Relaxed surfaces of CoBiS (P213)

Miller indices refer to the conventional cell with roughly a = 5.9 Å. A slab's termination, or an adsorbate's site, needn't be the most stable one. Unless it was free, the lattice is the bulk crystal's, which may come from another functional.

A (210) slab (16 Bi, 16 Co and 16 S atoms), relaxed in r2SCAN+rVV10:
48
Lattice="5.9302 0 0 0 13.2604 0 0 0 24.9242" pbc="T T F"
Bi 4.911 0.269 7.784
Bi 2.95 3.481 8.032
S 5.3 10.192 8.054
S 3.867 7.042 8.244
S 1.731 12.326 8.267
Co 5.763 8.134 8.392
Bi 0.887 5.739 8.533
Co 3.581 11.387 8.549
Bi 2.254 9.087 8.805
S 0.932 2.053 9.04
Co 2.792 0.682 9.195
Co 0.038 11.677 9.576
Co 3.183 5.509 9.824
S 5.306 4.914 10.617
Bi 5.107 8.208 10.8
S 3.844 1.683 10.89
Co 5.884 2.698 10.945
Bi 3.77 11.607 11.003
Bi 0.818 0.289 11.377
S 2.26 6.927 11.369
Co 2.769 9.202 11.362
S 0.714 10.282 11.412
Bi 2.274 3.724 11.478
Co 0.215 6.359 12.302
Co 3.18 0.272 12.622
Bi 5.239 2.906 13.446
Bi 3.783 6.341 13.547
S 3.679 9.608 13.512
Co 5.734 10.689 13.562
S 5.225 12.964 13.555
Bi 0.805 8.283 13.921
Co 2.919 3.932 13.979
S 0.879 4.947 14.034
Bi 2.142 11.682 14.124
S 2.341 1.717 14.307
Co 0.217 1.121 15.1
Co 3.003 8.214 15.348
Co 5.757 5.948 15.729
S 3.897 4.577 15.884
Bi 5.219 10.804 16.119
Bi 3.852 0.892 16.391
Co 0.616 8.504 16.375
Co 2.798 11.757 16.532
S 4.696 7.564 16.657
S 0.902 12.848 16.68
Bi 5.915 3.149 16.892
S 2.335 9.699 16.87
Bi 1.946 6.361 17.14

A (100) slab (8 Bi, 8 Co and 8 S atoms), relaxed in r2SCAN+rVV10:
24
Lattice="5.9302 0 0 0 5.9302 0 0 0 24.9509" pbc="T T F"
Bi 2.082 0.962 7.173
S 0.783 3.852 7.481
Co 5.812 5.763 8.025
Co 2.7 3.146 8.442
S 3.69 5.234 8.633
Bi 5.108 2.184 8.752
Bi 0.813 5.067 10.243
S 2.22 2.133 10.285
Co 3.121 0.132 10.822
Co 0.148 2.722 11.152
S 5.184 0.677 11.728
Bi 3.758 3.71 11.765
Bi 2.173 0.745 13.186
S 0.746 3.642 13.223
Co 5.782 5.687 13.799
Co 2.809 3.097 14.129
Bi 5.118 2.102 14.708
S 3.71 5.098 14.666
Bi 0.822 5.149 16.199
S 2.24 2.269 16.318
Co 3.23 0.181 16.509
Co 0.118 2.798 16.926
S 5.147 0.887 17.47
Bi 3.849 3.928 17.778

A (110) slab (12 Bi, 12 Co and 12 S atoms), relaxed in r2SCAN+rVV10 with the first 12 atoms held:
36
Lattice="5.9302 0 0 0 8.3866 0 0 0 26.0715" pbc="T T F"
Bi 0.798 6.29 11.423
Bi 3.763 4.193 11.583
Bi 5.132 0.968 12.552
S 0.729 3.128 12.552
Co 3.126 6.518 12.552
Co 2.804 2.097 12.779
S 2.236 0 13.617
S 5.201 6.29 13.583
Co 5.769 4.193 14.42
S 3.694 3.162 14.648
Bi 2.167 5.322 14.648
Co 0.161 8.159 14.648
Bi 0.85 2.271 7.104
Bi 3.042 0.091 7.202
Bi 5.018 5.072 8.281
Co 3.098 2.356 8.513
S 0.757 7.254 8.5
Co 2.779 6.341 8.84
S 5.206 2.046 9.301
S 2.198 4.195 9.44
Co 5.763 8.37 10.23
Co 0.127 3.961 10.425
Bi 2.153 1.113 10.496
S 3.746 7.37 10.474
Bi 0.778 2.068 15.571
Bi 3.759 0.138 15.857
Bi 5.246 5.108 16.787
S 0.867 7.306 16.757
Co 2.999 2.505 16.891
Co 2.889 6.302 17.011
Co 0.654 3.091 17.821
Co 5.753 0.552 17.858
S 2.35 4.375 17.868
S 4.699 2.324 18.35
S 3.96 7.629 18.535
Bi 1.998 1.146 19.114

A (211) slab (20 Bi, 20 Co and 20 S atoms), relaxed in r2SCAN+rVV10 with the first 18 atoms held:
60
Lattice="8.3866 0 0 0 10.2714 0 0 0 26.1703" pbc="T T F"
S 5.259 2.133 11.325
Bi 7.258 4.675 11.289
Co 4.193 0.093 11.677
Co 0.228 0.093 12.072
S 1.031 5.557 12.536
Bi 3.225 8.099 12.5
S 0 2.133 13.171
Co 6.29 3.145 13.151
Bi 4.193 4.675 13.243
S 6.29 7.296 13.151
Bi 6.29 9.941 13.151
Co 1.869 3.517 13.283
Bi 3.065 1.251 13.71
S 1.065 8.981 13.746
Co 0 6.941 14.098
Co 4.421 6.941 14.493
Bi 7.418 4.675 14.921
S 5.225 2.133 14.957
S 8.243 9.064 7.399
Bi 3.457 4.791 7.521
Bi 3.713 1.822 7.812
S 1.084 1.806 7.976
Bi 6.404 6.58 8.161
S 6.388 3.844 8.506
Co 0.495 7.397 8.559
Bi 3.028 8.101 8.574
Co 1.188 9.973 8.803
S 1.17 5.35 8.853
Co 6.976 9.095 9.144
Co 0.039 3.39 9.234
Co 4.473 3.571 9.671
Bi 7.417 1.155 10.047
S 5.134 8.995 10.21
Co 2.161 6.547 10.597
Bi 2.16 3.057 10.73
S 4.223 5.606 10.703
S 2.093 0.388 10.786
Co 6.027 6.994 10.783
Bi 0.062 8.077 10.946
Bi 2.087 6.486 15.531
S 2.111 3.86 15.574
Co 2.122 9.982 15.603
Co 6.024 0.106 15.737
Bi 0.012 1.27 15.725
S 4.187 8.948 15.709
S 5.201 5.526 16.014
Bi 7.234 8.046 16.164
Co 4.23 3.554 16.436
Co 0.221 3.592 16.962
Bi 3.289 1.281 17.449
S 1.097 8.937 17.366
Co 6.189 6.2 17.769
S 6.416 0.383 17.904
S 8.38 5.614 17.992
Co 1.749 6.939 17.972
Bi 6.249 3.264 18.176
Bi 4.253 8.003 18.312
Co 0.055 0.219 18.434
S 0.943 2.152 18.494
Bi 3.561 5.055 18.611

A (100) slab (8 Bi, 8 Co and 8 S atoms), relaxed in RPBE:
24
Lattice="6.0355 0 0 0 6.0355 0 0 0 25.1407" pbc="T T F"
Bi 0.922 5.021 7.178
S 2.202 2.096 7.485
Co 3.157 0.186 8.033
Co 0.301 2.788 8.531
S 5.3 0.688 8.634
Bi 3.857 3.808 8.782
Bi 2.171 0.904 10.293
S 0.775 3.894 10.359
Co 5.839 5.883 10.863
Co 2.833 3.325 11.275
S 3.787 5.358 11.813
Bi 5.213 2.262 11.851
S 2.249 2.341 13.327
Bi 0.823 5.28 13.29
Co 3.202 0.307 13.866
Co 0.196 2.865 14.278
S 5.261 0.876 14.781
Bi 3.865 3.922 14.848
Bi 2.178 0.79 16.359
S 0.736 3.706 16.507
Co 5.735 5.806 16.61
Co 2.879 3.203 17.108
S 3.833 5.114 17.656
Bi 5.114 2.003 17.963

A (100) slab with H added as an adsorbate (8 Bi, 8 Co, 1 H and 8 S atoms), relaxed in RPBE with the first 16 atoms held:
25
Lattice="6.0355 0 0 0 6.0355 0 0 0 25.1407" pbc="T T F"
Bi 0.922 5.021 5.928
S 2.202 2.096 6.235
Co 3.157 0.186 6.783
Co 0.301 2.788 7.281
S 5.3 0.688 7.384
Bi 3.857 3.808 7.532
Bi 2.171 0.904 9.043
S 0.775 3.894 9.109
Co 5.839 5.883 9.613
Co 2.833 3.325 10.025
Bi 5.213 2.262 10.601
S 3.787 5.358 10.563
Bi 0.823 5.28 12.04
S 2.249 2.341 12.077
Co 3.202 0.307 12.616
Co 0.196 2.865 13.028
S 5.241 0.88 13.517
Bi 3.855 3.91 13.634
Bi 2.165 0.784 15.109
S 0.717 3.679 15.274
Co 5.703 5.799 15.337
Co 2.877 3.172 15.986
S 3.844 5.128 16.412
Bi 5.116 2.026 16.764
H 2.49 2.477 17.282

A (100) slab with H added as an adsorbate (8 Bi, 8 Co, 1 H and 8 S atoms), relaxed in RPBE with the first 16 atoms held:
25
Lattice="6.0355 0 0 0 6.0355 0 0 0 25.1407" pbc="T T F"
Bi 0.922 5.021 5.928
S 2.202 2.096 6.235
Co 3.157 0.186 6.783
Co 0.301 2.788 7.281
S 5.3 0.688 7.384
Bi 3.857 3.808 7.532
Bi 2.171 0.904 9.043
S 0.775 3.894 9.109
Co 5.839 5.883 9.613
Co 2.833 3.325 10.025
Bi 5.213 2.262 10.601
S 3.787 5.358 10.563
Bi 0.823 5.28 12.04
S 2.249 2.341 12.077
Co 3.202 0.307 12.616
Co 0.196 2.865 13.028
S 5.275 0.851 13.538
Bi 3.876 3.955 13.536
Bi 2.163 0.709 15.123
H 4.095 2.335 15.291
S 0.768 3.647 15.303
Co 5.776 5.749 15.423
Co 2.933 3.126 15.843
S 3.863 5.082 16.415
Bi 5.346 1.91 16.893

A (210) slab (12 Bi, 12 Co and 12 S atoms), relaxed in RPBE with the first 14 atoms held:
36
Lattice="6.0355 0 0 0 13.4958 0 0 0 22.3945" pbc="T T F"
Co 0.182 11.902 9.766
Co 3.2 5.643 9.929
S 5.289 5.065 10.849
Bi 5.222 8.355 10.833
S 3.764 1.698 10.864
Bi 3.831 11.782 10.939
Co 5.853 2.781 10.953
Co 2.835 9.366 11.442
Bi 0.814 0.364 11.455
S 2.272 7.082 11.546
S 0.746 10.448 11.531
Bi 2.204 3.791 11.561
Co 0.182 6.503 12.465
Co 3.2 0.245 12.628
Bi 4.788 0.339 7.811
Bi 3.018 3.685 7.998
S 5.54 10.382 8.145
S 3.935 7.135 8.274
Co 5.874 8.25 8.375
Co 3.716 11.453 8.451
S 1.941 12.724 8.482
Bi 0.859 5.828 8.666
Bi 2.315 9.21 8.77
S 0.584 2.246 8.947
Co 2.613 1.272 9.106
Co 5.631 10.874 13.288
S 3.602 9.9 13.448
Bi 5.333 2.936 13.624
Bi 3.877 6.318 13.728
Co 0.698 0.694 13.944
S 4.959 12.918 13.912
Co 2.856 3.897 14.019
S 0.917 5.011 14.12
S 2.522 1.764 14.25
Bi 0 8.461 14.396
Bi 1.77 11.807 14.583

A (210) slab with H added as an adsorbate (12 Bi, 12 Co, 1 H and 12 S atoms), relaxed in RPBE with the first 23 atoms held:
37
Lattice="6.0355 0 0 0 13.4958 0 0 0 22.3945" pbc="T T F"
Bi 4.788 0.339 6.561
Bi 3.018 3.685 6.748
S 5.54 10.382 6.895
S 3.935 7.135 7.024
Co 5.874 8.25 7.125
Co 3.716 11.453 7.201
S 1.941 12.724 7.232
Bi 0.859 5.828 7.416
Bi 2.315 9.21 7.52
S 0.584 2.246 7.697
Co 2.613 1.272 7.856
Co 0.182 11.902 8.516
Co 3.2 5.643 8.679
S 3.764 1.698 9.614
S 5.289 5.065 9.599
Bi 5.222 8.355 9.583
Co 5.853 2.781 9.703
Bi 3.831 11.782 9.689
Bi 0.814 0.364 10.205
Co 2.835 9.366 10.192
Bi 2.204 3.791 10.311
S 2.272 7.082 10.296
S 0.746 10.448 10.281
Co 0.26 6.379 11.146
Co 3.247 0.39 11.437
Co 5.402 10.645 11.995
H 2.162 12.866 12.179
S 3.358 9.8 12.343
Bi 5.4 2.786 12.379
Bi 3.916 6.24 12.45
S 5.003 12.81 12.59
Co 0.935 0.331 12.76
Co 2.839 3.853 12.788
S 0.924 4.975 12.868
S 2.574 1.743 13.092
Bi 0.05 8.286 13.164
Bi 1.373 11.294 13.67

A (210) slab with H added as an adsorbate (12 Bi, 12 Co, 1 H and 12 S atoms), relaxed in RPBE with the first 23 atoms held:
37
Lattice="6.0355 0 0 0 13.4958 0 0 0 22.3945" pbc="T T F"
Bi 4.788 0.339 6.561
Bi 3.018 3.685 6.748
S 5.54 10.382 6.895
S 3.935 7.135 7.024
Co 5.874 8.25 7.125
Co 3.716 11.453 7.201
S 1.941 12.724 7.232
Bi 0.859 5.828 7.416
Bi 2.315 9.21 7.52
S 0.584 2.246 7.697
Co 2.613 1.272 7.856
Co 0.182 11.902 8.516
Co 3.2 5.643 8.679
S 3.764 1.698 9.614
S 5.289 5.065 9.599
Bi 5.222 8.355 9.583
Co 5.853 2.781 9.703
Bi 3.831 11.782 9.689
Bi 0.814 0.364 10.205
Co 2.835 9.366 10.192
Bi 2.204 3.791 10.311
S 2.272 7.082 10.296
S 0.746 10.448 10.281
Co 0.195 6.421 11.162
Co 3.147 0.427 11.476
H 0.355 7.765 12.094
S 3.701 10.094 12.138
Co 5.693 11.268 12.096
Bi 5.314 2.892 12.345
Bi 3.896 6.288 12.468
Co 0.681 0.477 12.731
Co 2.812 3.883 12.786
S 4.759 13.098 12.849
S 0.897 4.997 12.868
S 2.396 1.776 13.093
Bi 5.769 9.063 13.589
Bi 1.805 11.719 13.613

A (210) slab with H added as an adsorbate (12 Bi, 12 Co, 1 H and 12 S atoms), relaxed in RPBE with the first 23 atoms held:
37
Lattice="6.0355 0 0 0 13.4958 0 0 0 22.3945" pbc="T T F"
Bi 4.788 0.339 6.561
Bi 3.018 3.685 6.748
S 5.54 10.382 6.895
S 3.935 7.135 7.024
Co 5.874 8.25 7.125
Co 3.716 11.453 7.201
S 1.941 12.724 7.232
Bi 0.859 5.828 7.416
Bi 2.315 9.21 7.52
S 0.584 2.246 7.697
Co 2.613 1.272 7.856
Co 0.182 11.902 8.516
Co 3.2 5.643 8.679
S 3.764 1.698 9.614
S 5.289 5.065 9.599
Bi 5.222 8.355 9.583
Co 5.853 2.781 9.703
Bi 3.831 11.782 9.689
Bi 0.814 0.364 10.205
Co 2.835 9.366 10.192
Bi 2.204 3.791 10.311
S 2.272 7.082 10.296
S 0.746 10.448 10.281
Co 0.234 6.47 11.167
Co 3.064 0.249 11.603
Co 5.636 10.924 12.033
S 3.611 9.903 12.201
Bi 5.302 2.996 12.376
Bi 3.907 6.338 12.456
Co 0.596 0.74 12.707
S 4.909 12.959 12.698
Co 2.879 3.953 12.792
S 0.942 5.029 12.872
S 2.437 1.811 13.121
Bi 0.023 8.492 13.105
Bi 1.775 11.848 13.318
H 2.946 1.413 14.332

A (210) slab (12 Bi, 12 Co and 12 S atoms), relaxed in RPBE with the first 23 atoms held:
36
Lattice="6.0355 0 0 0 13.4958 0 0 0 22.3945" pbc="T T F"
Bi 4.788 0.339 6.561
Bi 3.018 3.685 6.748
S 5.54 10.382 6.895
S 3.935 7.135 7.024
Co 5.874 8.25 7.125
Co 3.716 11.453 7.201
S 1.941 12.724 7.232
Bi 0.859 5.828 7.416
Bi 2.315 9.21 7.52
S 0.584 2.246 7.697
Co 2.613 1.272 7.856
Co 0.182 11.902 8.516
Co 3.2 5.643 8.679
S 3.764 1.698 9.614
S 5.289 5.065 9.599
Bi 5.222 8.355 9.583
Co 5.853 2.781 9.703
Bi 3.831 11.782 9.689
Bi 0.814 0.364 10.205
Co 2.835 9.366 10.192
Bi 2.204 3.791 10.311
S 2.272 7.082 10.296
S 0.746 10.448 10.281
Co 0.236 6.458 11.156
Co 3.052 0.261 11.683
Co 5.637 10.92 12.039
S 3.612 9.912 12.189
Bi 5.303 2.958 12.363
Bi 3.914 6.312 12.458
Co 0.634 0.74 12.708
S 4.93 12.956 12.682
Co 2.852 3.907 12.787
S 0.919 5.017 12.863
S 2.425 1.824 13.146
Bi 6.034 8.469 13.119
Bi 1.781 11.847 13.347
